Relaxed crystal structures

Sc3Sb2N2 (P-3m1), relaxed in r2SCAN:
{"group": "P-3m1", "cell": {"a": 3.249, "c": 14.252}, "sites": [["Sc", "1a", 0, 0, 0], ["N", "2d", "1/3", "2/3", 0.0934], ["Sc", "2d", "2/3", "1/3", 0.1734], ["Sb", "2c", 0, 0, 0.3467]]}

Sc3Sb2N2 (R-3m), relaxed in r2SCAN:
{"group": "R-3m", "cell": {"a": 3.249, "c": 41.512}, "sites": [["Sc", "3a", 0, 0, 0], ["N", "6c", 0, 0, 0.3654], ["Sc", "6c", 0, 0, 0.2738], ["Sb", "6c", 0, 0, 0.119]]}

NaSc3B4Sb2 (P-3m1), relaxed in r2SCAN:
{"group": "P-3m1", "cell": {"a": 3.246, "c": 16.738}, "sites": [["Sc", "1a", 0, 0, 0], ["Sc", "2c", 0, 0, 0.2036], ["B", "2d", "1/3", "2/3", 0.105], ["B", "2d", "2/3", "1/3", 0.1061], ["Sb", "2d", "1/3", "2/3", 0.3471], ["Na", "1b", 0, 0, 0.5]]}

Sc3B5Sb (Cmcm), relaxed in r2SCAN:
{"group": "Cmcm", "cell": {"a": 3.613, "b": 40.068, "c": 3.168}, "sites": [["Sc", "4c", 0, 0.0336, 0.25], ["Sc", "4c", 0, 0.8988, 0.25], ["Sc", "4c", 0, 0.1668, 0.25], ["B", "4c", 0, 0.4887, 0.25], ["B", "4c", 0, 0.4435, 0.25], ["B", "4c", 0, 0.5788, 0.25], ["B", "4c", 0, 0.624, 0.25], ["B", "4c", 0, 0.3549, 0.25], ["Sb", "4c", 0, 0.2903, 0.25]]}

Sc3CdB4Sb2 (P-3m1), relaxed in r2SCAN:
{"group": "P-3m1", "cell": {"a": 3.186, "c": 18.663}, "sites": [["Sc", "1a", 0, 0, 0], ["Sc", "2c", 0, 0, 0.1844], ["B", "2d", "1/3", "2/3", 0.0948], ["B", "2d", "2/3", "1/3", 0.0956], ["Sb", "2d", "1/3", "2/3", 0.3186], ["Cd", "1b", 0, 0, 0.5]]}

Sc3InB4Sb2 (P-3m1), relaxed in r2SCAN:
{"group": "P-3m1", "cell": {"a": 3.212, "c": 18.255}, "sites": [["Sc", "1a", 0, 0, 0], ["Sc", "2c", 0, 0, 0.1879], ["B", "2d", "1/3", "2/3", 0.0966], ["B", "2d", "2/3", "1/3", 0.0974], ["Sb", "2d", "1/3", "2/3", 0.323], ["In", "1b", 0, 0, 0.5]]}

KSc18B30Sb6 (P-31m), relaxed in r2SCAN:
{"group": "P-31m", "cell": {"a": 5.499, "c": 28.503}, "sites": [["K", "1b", 0, 0, 0.5], ["Sc", "2e", 0, 0, 0.0616], ["Sc", "4h", "1/3", "2/3", 0.0616], ["Sc", "2e", 0, 0, 0.1846], ["Sc", "4h", "1/3", "2/3", 0.1846], ["Sc", "2e", 0, 0, 0.3055], ["Sc", "4h", "1/3", "2/3", 0.3055], ["B", "6k", 0.3333, 0, 0], ["B", "6k", 0.3333, 0, 0.1234], ["B", "6k", 0.6667, 0, 0.1234], ["B", "6k", 0.3333, 0, 0.247], ["B", "6k", 0.6667, 0, 0.2476], ["Sb", "6k", 0.3375, 0, 0.3926]]}

KSc21B24Sb6N6 (P-62m), relaxed in r2SCAN:
{"group": "P-62m", "cell": {"a": 5.518, "c": 30.079}, "sites": [["K", "1b", 0, 0, 0.5], ["Sc", "3f", 0.3333, 0, 0], ["Sc", "6i", 0.3334, 0, 0.1167], ["Sc", "6i", 0.3332, 0, 0.2335], ["Sc", "6i", 0.667, 0, 0.3163], ["B", "2e", 0, 0, 0.0583], ["B", "4h", "1/3", "2/3", 0.0583], ["B", "6i", 0.6667, 0, 0.0582], ["B", "2e", 0, 0, 0.1742], ["B", "4h", "1/3", "2/3", 0.1742], ["B", "6i", 0.6666, 0, 0.1755], ["N", "2e", 0, 0, 0.279], ["N", "4h", "1/3", "2/3", 0.2791], ["Sb", "6i", 0.3385, 0, 0.3983]]}

KSc21B24Sb6N6 (P-62m), relaxed in PBEsol:
{"group": "P-62m", "cell": {"a": 5.478, "c": 29.827}, "sites": [["K", "1b", 0, 0, 0.5], ["Sc", "3f", 0.3333, 0, 0], ["Sc", "6i", 0.3333, 0, 0.1163], ["Sc", "6i", 0.3333, 0, 0.2328], ["Sc", "6i", 0.6669, 0, 0.3153], ["B", "2e", 0, 0, 0.0581], ["B", "4h", "1/3", "2/3", 0.0581], ["B", "6i", 0.6667, 0, 0.058], ["B", "2e", 0, 0, 0.1735], ["B", "4h", "1/3", "2/3", 0.1735], ["B", "6i", 0.6667, 0, 0.1746], ["N", "2e", 0, 0, 0.2778], ["N", "4h", "1/3", "2/3", 0.278], ["Sb", "6i", 0.3364, 0, 0.3981]]}

CsSc21B24Sb6N6 (P-62m), relaxed in r2SCAN:
{"group": "P-62m", "cell": {"a": 5.518, "c": 30.756}, "sites": [["Cs", "1b", 0, 0, 0.5], ["Sc", "3f", 0.3333, 0, 0], ["Sc", "6i", 0.3334, 0, 0.1142], ["Sc", "6i", 0.3333, 0, 0.2284], ["Sc", "6i", 0.6669, 0, 0.3094], ["B", "2e", 0, 0, 0.057], ["B", "4h", "1/3", "2/3", 0.057], ["B", "6i", 0.6667, 0, 0.0569], ["B", "2e", 0, 0, 0.1703], ["B", "4h", "1/3", "2/3", 0.1703], ["B", "6i", 0.6667, 0, 0.1716], ["N", "2e", 0, 0, 0.2728], ["N", "4h", "1/3", "2/3", 0.273], ["Sb", "6i", 0.3375, 0, 0.3896]]}

CsSc15Zr6B24Sb6N6 (P-62m), relaxed in r2SCAN:
{"group": "P-62m", "cell": {"a": 5.524, "c": 30.856}, "sites": [["Cs", "1b", 0, 0, 0.5], ["Sc", "3f", 0.3334, 0, 0], ["Zr", "6i", 0.3333, 0, 0.1141], ["Sc", "6i", 0.3332, 0, 0.2287], ["Sc", "6i", 0.6669, 0, 0.3094], ["B", "2e", 0, 0, 0.0567], ["B", "4h", "1/3", "2/3", 0.0567], ["B", "6i", 0.6667, 0, 0.0569], ["B", "2e", 0, 0, 0.1711], ["B", "4h", "1/3", "2/3", 0.1711], ["B", "6i", 0.6666, 0, 0.1725], ["N", "2e", 0, 0, 0.2735], ["N", "4h", "1/3", "2/3", 0.2736], ["Sb", "6i", 0.3376, 0, 0.3899]]}

BaSc21B24Sb6N6 (P-62m), relaxed in PBEsol:
{"group": "P-62m", "cell": {"a": 5.488, "c": 29.378}, "sites": [["Ba", "1b", 0, 0, 0.5], ["Sc", "3f", 0.3334, 0, 0], ["Sc", "6i", 0.3334, 0, 0.118], ["Sc", "6i", 0.3332, 0, 0.2362], ["Sc", "6i", 0.6672, 0, 0.3199], ["B", "2e", 0, 0, 0.0589], ["B", "4h", "1/3", "2/3", 0.0589], ["B", "6i", 0.6666, 0, 0.0589], ["B", "2e", 0, 0, 0.1761], ["B", "4h", "1/3", "2/3", 0.176], ["B", "6i", 0.6666, 0, 0.1772], ["N", "2e", 0, 0, 0.2818], ["N", "4h", "1/3", "2/3", 0.282], ["Sb", "6i", 0.3432, 0, 0.4024]]}

KSc24B12Sb6N15 (P-31m), relaxed in PBEsol:
{"group": "P-31m", "cell": {"a": 5.489, "c": 30.591}, "sites": [["K", "1b", 0, 0, 0.5], ["N", "1a", 0, 0, 0], ["N", "2c", "1/3", "2/3", 0], ["Sc", "6k", 0.3333, 0, 0.0411], ["B", "2e", 0, 0, 0.0995], ["B", "4h", "1/3", "2/3", 0.0995], ["B", "6k", 0.6667, 0, 0.0995], ["Sc", "6k", 0.3333, 0, 0.1574], ["N", "2e", 0, 0, 0.1992], ["N", "4h", "1/3", "2/3", 0.1992], ["Sc", "6k", 0.6667, 0, 0.2393], ["N", "6k", 0.3332, 0, 0.2851], ["Sc", "2e", 0, 0, 0.3212], ["Sc", "4h", "1/3", "2/3", 0.3212], ["Sb", "6k", 0.6636, 0, 0.4011]]}

KSc21B24Sb6O2N4 (P-62m), relaxed in PBEsol:
{"group": "P-62m", "cell": {"a": 5.475, "c": 29.721}, "sites": [["K", "1b", 0, 0, 0.5], ["Sc", "3f", 0.3333, 0, 0], ["Sc", "6i", 0.3336, 0, 0.1168], ["Sc", "6i", 0.3361, 0, 0.2332], ["Sc", "6i", 0.664, 0, 0.3168], ["B", "2e", 0, 0, 0.0584], ["B", "4h", "1/3", "2/3", 0.0584], ["B", "6i", 0.6667, 0, 0.0583], ["B", "2e", 0, 0, 0.1745], ["B", "4h", "1/3", "2/3", 0.1743], ["B", "6i", 0.6672, 0, 0.1757], ["O", "2e", 0, 0, 0.2787], ["N", "4h", "1/3", "2/3", 0.2786], ["Sb", "6i", 0.3378, 0, 0.398]]}

NaSc27Sb6N24 (P31m), relaxed in PBEsol:
{"group": "P31m", "cell": {"a": 5.518, "c": 30.478}, "sites": [["Na", "1a", 0, 0, 0.4998], ["Sc", "3c", 0.3333, 0, 0], ["N", "3c", 0.6667, 0, 0.0422], ["Sc", "1a", 0, 0, 0.0838], ["Sc", "2b", "1/3", "2/3", 0.0838], ["N", "3c", 0.3333, 0, 0.1267], ["Sc", "3c", 0.6667, 0, 0.1675], ["N", "1a", 0, 0, 0.2115], ["N", "2b", "1/3", "2/3", 0.2116], ["Sc", "3c", 0.3334, 0, 0.2507], ["N", "3c", 0.6669, 0, 0.2972], ["Sc", "1a", 0, 0, 0.3333], ["Sc", "2b", "1/3", "2/3", 0.3334], ["Sb", "3c", 0.3386, 0, 0.4132], ["N", "1a", 0, 0, 0.9578], ["N", "2b", "1/3", "2/3", 0.9578], ["Sc", "3c", 0.6667, 0, 0.9162], ["N", "3c", 0.3333, 0, 0.8732], ["Sc", "1a", 0, 0, 0.8325], ["Sc", "2b", "1/3", "2/3", 0.8325], ["N", "3c", 0.6666, 0, 0.7884], ["Sc", "3c", 0.3332, 0, 0.7493], ["N", "1a", 0, 0, 0.703], ["N", "2b", "1/3", "2/3", 0.7027], ["Sc", "3c", 0.6672, 0, 0.6666], ["Sb", "3c", 0.3395, 0, 0.5868]]}

NaSc24Sb6N21 (P-31m), relaxed in r2SCAN:
{"group": "P-31m", "cell": {"a": 5.57, "c": 28.001}, "sites": [["Na", "1b", 0, 0, 0.5], ["N", "1a", 0, 0, 0], ["N", "2c", "1/3", "2/3", 0], ["Sc", "6k", 0.3333, 0, 0.0459], ["N", "6k", 0.6667, 0, 0.0926], ["Sc", "2e", 0, 0, 0.1375], ["Sc", "4h", "1/3", "2/3", 0.1376], ["N", "6k", 0.3334, 0, 0.1856], ["Sc", "6k", 0.6669, 0, 0.2287], ["N", "2e", 0, 0, 0.2791], ["N", "4h", "1/3", "2/3", 0.2795], ["Sc", "6k", 0.3326, 0, 0.3193], ["Sb", "6k", 0.657, 0, 0.4062]]}

Na2Sc24Sb6N21 (P-31m), relaxed in r2SCAN:
{"group": "P-31m", "cell": {"a": 5.587, "c": 27.766}, "sites": [["Na", "2d", "1/3", "2/3", 0.5], ["N", "1a", 0, 0, 0], ["N", "2c", "1/3", "2/3", 0], ["Sc", "6k", 0.3333, 0, 0.0462], ["N", "6k", 0.6667, 0, 0.0933], ["Sc", "2e", 0, 0, 0.1386], ["Sc", "4h", "1/3", "2/3", 0.1386], ["N", "6k", 0.3332, 0, 0.1869], ["Sc", "6k", 0.6667, 0, 0.2304], ["N", "2e", 0, 0, 0.2816], ["N", "4h", "1/3", "2/3", 0.2813], ["Sc", "6k", 0.3345, 0, 0.3214], ["Sb", "6k", 0.6765, 0, 0.4075]]}

Na2Sc24Sb6N21 (C2/m), relaxed in r2SCAN:
{"group": "C2/m", "cell": {"a": 16.742, "b": 3.227, "c": 28.093, "beta": 97.54}, "sites": [["Na", "4i", 0.1191, 0, 0.5004], ["N", "2a", 0, 0, 0], ["N", "4i", 0.3333, 0, 0], ["Sc", "4i", 0.1213, 0, 0.0461], ["Sc", "4i", 0.4546, 0, 0.0461], ["Sc", "4i", 0.788, 0, 0.0461], ["N", "4i", 0.2427, 0, 0.093], ["N", "4i", 0.576, 0, 0.093], ["N", "4i", 0.9093, 0, 0.093], ["Sc", "4i", 0.0305, 0, 0.1382], ["Sc", "4i", 0.3638, 0, 0.1382], ["Sc", "4i", 0.6972, 0, 0.1382], ["N", "4i", 0.1521, 0, 0.1864], ["N", "4i", 0.4854, 0, 0.1864], ["N", "4i", 0.8188, 0, 0.1864], ["Sc", "4i", 0.2729, 0, 0.2297], ["Sc", "4i", 0.6062, 0, 0.2297], ["Sc", "4i", 0.9396, 0, 0.2297], ["N", "4i", 0.0617, 0, 0.2806], ["N", "4i", 0.3951, 0, 0.2806], ["N", "4i", 0.7284, 0, 0.2807], ["Sc", "4i", 0.1817, 0, 0.3204], ["Sc", "4i", 0.515, 0, 0.3205], ["Sc", "4i", 0.8485, 0, 0.3205], ["Sb", "4i", 0.3109, 0, 0.4063], ["Sb", "4i", 0.6458, 0, 0.4064], ["Sb", "4i", 0.9788, 0, 0.4068]]}

Na2Sc24Sb6N21 (C2/m), relaxed in r2SCAN:
{"group": "C2/m", "cell": {"a": 16.599, "b": 3.199, "c": 30.118, "beta": 98.6}, "sites": [["Na", "4i", 1.0518, 0, 0.4403], ["N", "2a", 0, 0, 0], ["N", "4i", 0.3333, 0, 0], ["Sc", "4i", 0.1228, 0, 0.0433], ["Sc", "4i", 0.4562, 0, 0.0433], ["Sc", "4i", 0.7894, 0, 0.0432], ["N", "4i", 0.2458, 0, 0.0873], ["N", "4i", 0.5793, 0, 0.0873], ["N", "4i", 0.9126, 0, 0.0873], ["Sc", "4i", 0.0353, 0, 0.1298], ["Sc", "4i", 0.3683, 0, 0.1295], ["Sc", "4i", 0.7016, 0, 0.1297], ["N", "4i", 0.1583, 0, 0.1753], ["N", "4i", 0.4926, 0, 0.1748], ["N", "4i", 0.8247, 0, 0.1745], ["Sc", "4i", 0.2805, 0, 0.2152], ["Sc", "4i", 0.6139, 0, 0.2163], ["Sc", "4i", 0.9476, 0, 0.2153], ["N", "4i", 0.0706, 0, 0.265], ["N", "4i", 0.405, 0, 0.2609], ["N", "4i", 0.7383, 0, 0.2642], ["Sc", "4i", 0.1934, 0, 0.3026], ["Sc", "4i", 0.5246, 0, 0.3024], ["Sc", "4i", 0.8597, 0, 0.2988], ["Sb", "4i", 0.4094, 0, 0.3792], ["Sb", "4i", 0.6617, 0, 0.3808], ["Sb", "4i", 0.1988, 0, 0.5275]]}
